Relaxed surfaces of GeIr5Co2 (Amm2)

Miller indices refer to the conventional cell with roughly a = 4.3 Å, b = 5.4 Å, c = 9.2 Å. A slab's termination, or an adsorbate's site, needn't be the most stable one. Unless it was free, the lattice is the bulk crystal's, which may come from another functional.

A (100) slab (8 Co, 4 Ge and 20 Ir atoms), relaxed in RPBE with the first 16 atoms held:
32
Lattice="5.5263 0 0 0 9.3336 0 0 0 20.822" pbc="T T F"
Co 2.763 3.021 5.944
Co 0 7.688 5.944
Ir 1.353 0.716 5.975
Ir 4.173 0.716 5.975
Co 0 3.099 5.992
Ir 1.41 5.383 5.975
Ir 4.116 5.383 5.975
Co 2.763 7.766 5.992
Ir 1.374 2.381 8.077
Ir 4.153 2.381 8.077
Ir 0 4.647 8.077
Ge 2.763 4.64 8.077
Ir 1.39 7.048 8.077
Ir 4.137 7.048 8.077
Ge 0 9.306 8.077
Ir 2.763 9.314 8.077
Ir 1.388 0.759 10.23
Ir 4.139 0.759 10.23
Co 2.763 3.079 10.245
Ir 1.375 5.426 10.23
Ir 4.151 5.426 10.23
Co 0 7.745 10.245
Co 0 3.118 10.264
Co 2.763 7.785 10.264
Ir 2.763 0.01 12.368
Ir 1.392 2.377 12.357
Ir 4.134 2.377 12.357
Ir 0 4.677 12.368
Ir 1.371 7.044 12.357
Ir 4.155 7.044 12.357
Ge 0 0.031 12.477
Ge 2.763 4.698 12.477

A (100) slab (8 Co, 4 Ge and 20 Ir atoms), relaxed in RPBE with the first 16 atoms held:
32
Lattice="5.5263 0 0 0 9.3336 0 0 0 20.822" pbc="T T F"
Ge 0 0.021 5.837
Ge 2.763 4.687 5.837
Ir 2.763 0 5.95
Ir 1.391 2.371 5.96
Ir 4.135 2.371 5.96
Ir 0 4.667 5.95
Ir 1.372 7.038 5.96
Ir 4.154 7.038 5.96
Ir 1.385 0.756 8.077
Ir 4.142 0.756 8.077
Co 0 3.108 8.077
Co 2.763 3.052 8.077
Ir 1.378 5.422 8.077
Ir 4.148 5.422 8.077
Co 0 7.719 8.077
Co 2.763 7.775 8.077
Ir 1.371 2.369 10.241
Ir 4.156 2.369 10.241
Ir 0 4.64 10.239
Ge 2.763 4.606 10.222
Ir 1.393 7.036 10.241
Ir 4.134 7.036 10.241
Ge 0 9.273 10.222
Ir 2.763 9.307 10.239
Ir 1.349 0.701 12.339
Ir 4.177 0.701 12.339
Co 0 3.089 12.326
Ir 1.414 5.368 12.339
Ir 4.112 5.368 12.339
Co 2.763 7.756 12.326
Co 2.763 3.005 12.373
Co 0 7.672 12.373

A (100) slab with N added as an adsorbate (16 Co, 8 Ge, 40 Ir and 1 N atoms, net moment 0.5 μB), relaxed in RPBE with the first 32 atoms held:
65
Lattice="5.5263 9.3336 0 -5.5263 9.3336 0 0 0 20.822" pbc="T T F"
Ge 0 0.021 5.837
Ge -2.763 4.687 5.837
Ge 2.763 4.687 5.837
Ge 0 9.354 5.837
Ir -1.391 2.371 5.96
Ir 1.391 2.371 5.96
Ir 0 4.667 5.95
Ir -4.154 7.038 5.96
Ir -1.372 7.038 5.96
Ir 1.372 7.038 5.96
Ir 4.154 7.038 5.96
Ir -2.763 9.334 5.95
Ir 2.763 9.334 5.95
Ir -1.391 11.705 5.96
Ir 1.391 11.705 5.96
Ir 0 14.001 5.95
Co 0 3.108 8.077
Ir -1.378 5.422 8.077
Ir 1.378 5.422 8.077
Co 0 7.719 8.077
Co -2.763 7.775 8.077
Co 2.763 7.775 8.077
Ir -4.142 10.089 8.077
Ir -1.385 10.089 8.077
Ir 1.385 10.089 8.077
Ir 4.142 10.089 8.077
Co -2.763 12.386 8.077
Co 0 12.441 8.077
Co 2.763 12.386 8.077
Ir -1.378 14.756 8.077
Ir 1.378 14.756 8.077
Co 0 17.052 8.077
Ir 0 4.643 10.208
Ir -4.141 7.037 10.242
Ir 4.141 7.037 10.242
Ge 0 9.241 10.211
Ir -2.747 9.287 10.238
Ir 2.747 9.287 10.238
Ir -1.364 11.69 10.234
Ir 1.364 11.69 10.234
Ge -2.776 13.921 10.21
Ge 2.776 13.921 10.21
Ir 0 13.965 10.231
Ge 0 18.603 10.203
Ir -1.37 2.37 10.279
Ir 1.37 2.37 10.279
Ir -1.403 6.986 10.288
Ir 1.403 6.986 10.288
Co -2.779 7.748 12.341
Co 2.779 7.748 12.341
Ir -4.184 9.995 12.331
Ir -1.349 10.027 12.339
Ir 1.349 10.027 12.339
Ir 4.184 9.995 12.331
Co 0 12.409 12.321
Ir -1.449 14.662 12.312
Ir 1.449 14.662 12.312
Co 0 2.968 12.441
Ir -1.436 5.398 12.449
Ir 1.436 5.398 12.449
Co 0 7.746 12.382
Co -2.668 12.274 12.385
Co 2.668 12.274 12.385
Co 0 16.977 12.377
N 0 4.546 13.401

A (100) slab with N added as an adsorbate (16 Co, 8 Ge, 40 Ir and 1 N atoms, net moment 0.6 μB), relaxed in RPBE with the first 32 atoms held:
65
Lattice="5.5263 9.3336 0 -5.5263 9.3336 0 0 0 20.822" pbc="T T F"
Ge 0 0.021 5.837
Ge -2.763 4.687 5.837
Ge 2.763 4.687 5.837
Ge 0 9.354 5.837
Ir -1.391 2.371 5.96
Ir 1.391 2.371 5.96
Ir 0 4.667 5.95
Ir -4.154 7.038 5.96
Ir -1.372 7.038 5.96
Ir 1.372 7.038 5.96
Ir 4.154 7.038 5.96
Ir -2.763 9.334 5.95
Ir 2.763 9.334 5.95
Ir -1.391 11.705 5.96
Ir 1.391 11.705 5.96
Ir 0 14.001 5.95
Co 0 3.108 8.077
Ir -1.378 5.422 8.077
Ir 1.378 5.422 8.077
Co 0 7.719 8.077
Co -2.763 7.775 8.077
Co 2.763 7.775 8.077
Ir -4.142 10.089 8.077
Ir -1.385 10.089 8.077
Ir 1.385 10.089 8.077
Ir 4.142 10.089 8.077
Co -2.763 12.386 8.077
Co 0 12.441 8.077
Co 2.763 12.386 8.077
Ir -1.378 14.756 8.077
Ir 1.378 14.756 8.077
Co 0 17.052 8.077
Ir -1.368 2.373 10.244
Ir 1.368 2.374 10.245
Ir -0.001 4.648 10.239
Ir -4.14 7.029 10.225
Ir 4.137 7.031 10.226
Ir -2.767 9.311 10.247
Ge 0 9.289 10.203
Ir 2.763 9.312 10.246
Ge -2.762 13.926 10.207
Ge 2.76 13.927 10.206
Ir -0.002 13.96 10.231
Ge -0.003 18.603 10.215
Ir -1.382 7.055 10.259
Ir 1.381 7.051 10.259
Ir -1.367 11.672 10.269
Ir 1.368 11.678 10.268
Co -0.003 3.101 12.329
Ir -1.418 5.369 12.333
Ir 1.41 5.374 12.336
Co -2.859 7.707 12.323
Co 2.85 7.708 12.323
Ir -4.193 10.042 12.339
Ir 4.173 10.055 12.342
Co -0.003 12.498 12.333
Ir -1.427 14.701 12.321
Ir 1.419 14.706 12.322
Co -0.007 7.662 12.449
Ir -1.42 10.043 12.426
Ir 1.394 10.034 12.417
Co -2.79 12.354 12.381
Co 2.774 12.354 12.38
Co -0.009 17.018 12.362
N -0.014 9.216 13.44

A (100) slab with N added as an adsorbate (16 Co, 8 Ge, 40 Ir and 1 N atoms, net moment 0.7 μB), relaxed in RPBE with the first 32 atoms held:
65
Lattice="5.5263 9.3336 0 -5.5263 9.3336 0 0 0 20.822" pbc="T T F"
Ge 0 0.021 5.837
Ge -2.763 4.687 5.837
Ge 2.763 4.687 5.837
Ge 0 9.354 5.837
Ir -1.391 2.371 5.96
Ir 1.391 2.371 5.96
Ir 0 4.667 5.95
Ir -4.154 7.038 5.96
Ir -1.372 7.038 5.96
Ir 1.372 7.038 5.96
Ir 4.154 7.038 5.96
Ir -2.763 9.334 5.95
Ir 2.763 9.334 5.95
Ir -1.391 11.705 5.96
Ir 1.391 11.705 5.96
Ir 0 14.001 5.95
Co 0 3.108 8.077
Ir -1.378 5.422 8.077
Ir 1.378 5.422 8.077
Co 0 7.719 8.077
Co -2.763 7.775 8.077
Co 2.763 7.775 8.077
Ir -4.142 10.089 8.077
Ir -1.385 10.089 8.077
Ir 1.385 10.089 8.077
Ir 4.142 10.089 8.077
Co -2.763 12.386 8.077
Co 0 12.441 8.077
Co 2.763 12.386 8.077
Ir -1.378 14.756 8.077
Ir 1.378 14.756 8.077
Co 0 17.052 8.077
Ir 0 4.625 10.247
Ir -4.135 7.044 10.246
Ir -1.394 7.038 10.24
Ir 1.394 7.038 10.24
Ir 4.135 7.044 10.246
Ir -2.783 9.307 10.241
Ge 0 9.273 10.219
Ir 2.783 9.307 10.241
Ir -1.368 11.71 10.232
Ir 1.368 11.71 10.232
Ge -2.781 13.937 10.21
Ge 2.781 13.937 10.21
Ir 0 13.979 10.227
Ir -1.361 2.345 10.254
Ir 1.361 2.345 10.254
Ge 0 18.643 10.299
Ir -1.416 5.381 12.334
Ir 1.416 5.381 12.334
Co -2.754 7.759 12.326
Co 2.754 7.759 12.326
Ir -1.356 10.061 12.332
Ir 1.356 10.061 12.332
Co 0 12.435 12.318
Ir -1.409 14.724 12.329
Ir 1.409 14.724 12.329
Co 0 7.707 12.368
Co -2.666 12.418 12.356
Co 2.666 12.418 12.356
Co 0 17.003 12.366
Co 0 3.142 12.479
Ir -4.062 10.08 12.493
Ir 4.062 10.08 12.493
N 0 1.515 13.449

A (100) slab with O added as an adsorbate (16 Co, 8 Ge, 40 Ir and 1 O atoms, net moment 0.4 μB), relaxed in RPBE with the first 32 atoms held:
65
Lattice="5.5263 9.3336 0 -5.5263 9.3336 0 0 0 20.822" pbc="T T F"
Ge 0 0.021 5.837
Ge -2.763 4.687 5.837
Ge 2.763 4.687 5.837
Ge 0 9.354 5.837
Ir -1.391 2.371 5.96
Ir 1.391 2.371 5.96
Ir 0 4.667 5.95
Ir -4.154 7.038 5.96
Ir -1.372 7.038 5.96
Ir 1.372 7.038 5.96
Ir 4.154 7.038 5.96
Ir -2.763 9.334 5.95
Ir 2.763 9.334 5.95
Ir -1.391 11.705 5.96
Ir 1.391 11.705 5.96
Ir 0 14.001 5.95
Co 0 3.108 8.077
Ir -1.378 5.422 8.077
Ir 1.378 5.422 8.077
Co 0 7.719 8.077
Co -2.763 7.775 8.077
Co 2.763 7.775 8.077
Ir -4.142 10.089 8.077
Ir -1.385 10.089 8.077
Ir 1.385 10.089 8.077
Ir 4.142 10.089 8.077
Co -2.763 12.386 8.077
Co 0 12.441 8.077
Co 2.763 12.386 8.077
Ir -1.378 14.756 8.077
Ir 1.378 14.756 8.077
Co 0 17.052 8.077
Ir -1.373 2.373 10.244
Ir 1.368 2.37 10.245
Ir -0.019 4.636 10.239
Ir 1.392 7.042 10.23
Ir 4.135 7.042 10.23
Ir -2.763 9.297 10.243
Ge -0.02 9.27 10.211
Ir 2.763 9.308 10.229
Ir -1.368 11.704 10.245
Ir 1.373 11.707 10.244
Ge -2.763 13.932 10.21
Ir 0.019 13.97 10.239
Ge 0.02 18.603 10.211
Ir -4.125 7.015 10.258
Ir -1.402 7.015 10.258
Ge 2.763 13.969 10.305
Co -0.007 3.107 12.326
Ir 1.412 5.384 12.321
Co 2.763 7.763 12.316
Ir -4.178 10.045 12.336
Ir -1.349 10.045 12.336
Ir 1.353 10.049 12.329
Ir 4.174 10.049 12.329
Co 0.007 12.44 12.326
Ir -1.412 14.717 12.321
Ir -1.337 5.391 12.448
Co 0.088 7.734 12.357
Co -2.763 7.766 12.44
Co 2.763 12.327 12.371
Co -2.763 12.357 12.37
Ir 1.337 14.724 12.448
Co -0.088 17.067 12.357
O -2.763 6.229 13.637

A (100) slab with O added as an adsorbate (16 Co, 8 Ge, 40 Ir and 1 O atoms, net moment 0.1 μB), relaxed in RPBE with the first 32 atoms held:
65
Lattice="5.5263 9.3336 0 -5.5263 9.3336 0 0 0 20.822" pbc="T T F"
Ge 0 0.021 5.837
Ge -2.763 4.687 5.837
Ge 2.763 4.687 5.837
Ge 0 9.354 5.837
Ir -1.391 2.371 5.96
Ir 1.391 2.371 5.96
Ir 0 4.667 5.95
Ir -4.154 7.038 5.96
Ir -1.372 7.038 5.96
Ir 1.372 7.038 5.96
Ir 4.154 7.038 5.96
Ir -2.763 9.334 5.95
Ir 2.763 9.334 5.95
Ir -1.391 11.705 5.96
Ir 1.391 11.705 5.96
Ir 0 14.001 5.95
Co 0 3.108 8.077
Ir -1.378 5.422 8.077
Ir 1.378 5.422 8.077
Co 0 7.719 8.077
Co -2.763 7.775 8.077
Co 2.763 7.775 8.077
Ir -4.142 10.089 8.077
Ir -1.385 10.089 8.077
Ir 1.385 10.089 8.077
Ir 4.142 10.089 8.077
Co -2.763 12.386 8.077
Co 0 12.441 8.077
Co 2.763 12.386 8.077
Ir -1.378 14.756 8.077
Ir 1.378 14.756 8.077
Co 0 17.052 8.077
Ir -1.372 2.363 10.226
Ir -0.003 4.647 10.25
Ir -4.126 7.04 10.242
Ir -1.393 7.045 10.243
Ir -2.765 9.316 10.238
Ge 0.002 9.266 10.209
Ir 2.762 9.293 10.228
Ir 1.376 11.699 10.226
Ge 2.765 13.935 10.214
Ge -2.761 13.962 10.219
Ir 0.004 13.98 10.249
Ge 0.003 18.6 10.209
Ir 1.384 2.392 10.262
Ir 1.399 7.012 10.263
Ir 4.135 7.018 10.263
Ir -1.38 11.722 10.263
Co -0.089 3.051 12.324
Ir -1.422 5.382 12.336
Co -2.765 7.765 12.33
Co 2.763 7.82 12.327
Ir -4.181 10.029 12.335
Ir -1.339 10.023 12.332
Ir 1.347 10.036 12.324
Ir 4.185 10.031 12.321
Co 0.089 12.385 12.324
Ir 1.42 14.717 12.337
Ir 1.355 5.365 12.405
Co 0.008 7.658 12.379
Co 2.764 12.349 12.363
Ir -1.362 14.699 12.401
Co 0.001 16.993 12.378
Co -2.76 12.283 12.471
O -2.765 13.863 13.593

A (100) slab (16 Co, 8 Ge and 40 Ir atoms), relaxed in RPBE with the first 32 atoms held:
64
Lattice="5.5263 9.3336 0 -5.5263 9.3336 0 0 0 20.822" pbc="T T F"
Ge 0 0.021 5.837
Ge -2.763 4.687 5.837
Ge 2.763 4.687 5.837
Ge 0 9.354 5.837
Ir -1.391 2.371 5.96
Ir 1.391 2.371 5.96
Ir 0 4.667 5.95
Ir -4.154 7.038 5.96
Ir -1.372 7.038 5.96
Ir 1.372 7.038 5.96
Ir 4.154 7.038 5.96
Ir -2.763 9.334 5.95
Ir 2.763 9.334 5.95
Ir -1.391 11.705 5.96
Ir 1.391 11.705 5.96
Ir 0 14.001 5.95
Co 0 3.108 8.077
Ir -1.378 5.422 8.077
Ir 1.378 5.422 8.077
Co 0 7.719 8.077
Co -2.763 7.775 8.077
Co 2.763 7.775 8.077
Ir -4.142 10.089 8.077
Ir -1.385 10.089 8.077
Ir 1.385 10.089 8.077
Ir 4.142 10.089 8.077
Co -2.763 12.386 8.077
Co 0 12.441 8.077
Co 2.763 12.386 8.077
Ir -1.378 14.756 8.077
Ir 1.378 14.756 8.077
Co 0 17.052 8.077
Ir -1.37 2.365 10.245
Ir 1.371 2.369 10.246
Ir -0.003 4.637 10.239
Ir -4.132 7.033 10.246
Ir -1.392 7.036 10.246
Ir 1.394 7.032 10.245
Ir 4.135 7.035 10.246
Ir -2.764 9.305 10.239
Ge 0 9.27 10.22
Ir 2.762 9.303 10.238
Ir -1.37 11.701 10.246
Ir 1.371 11.7 10.246
Ge -2.762 13.938 10.22
Ge 2.764 13.936 10.222
Ir 0.002 13.971 10.239
Ge 0.002 18.603 10.22
Co -0.003 3.086 12.328
Ir -1.417 5.367 12.34
Ir 1.416 5.365 12.338
Co -2.764 7.755 12.329
Co 2.763 7.751 12.328
Ir -4.178 10.034 12.339
Ir -1.345 10.033 12.338
Ir 1.348 10.033 12.339
Ir 4.181 10.031 12.338
Co 0.002 12.42 12.329
Ir -1.416 14.699 12.338
Ir 1.416 14.7 12.34
Co 0.002 7.673 12.377
Co -2.762 12.339 12.377
Co 2.765 12.338 12.376
Co 0.003 17.006 12.377
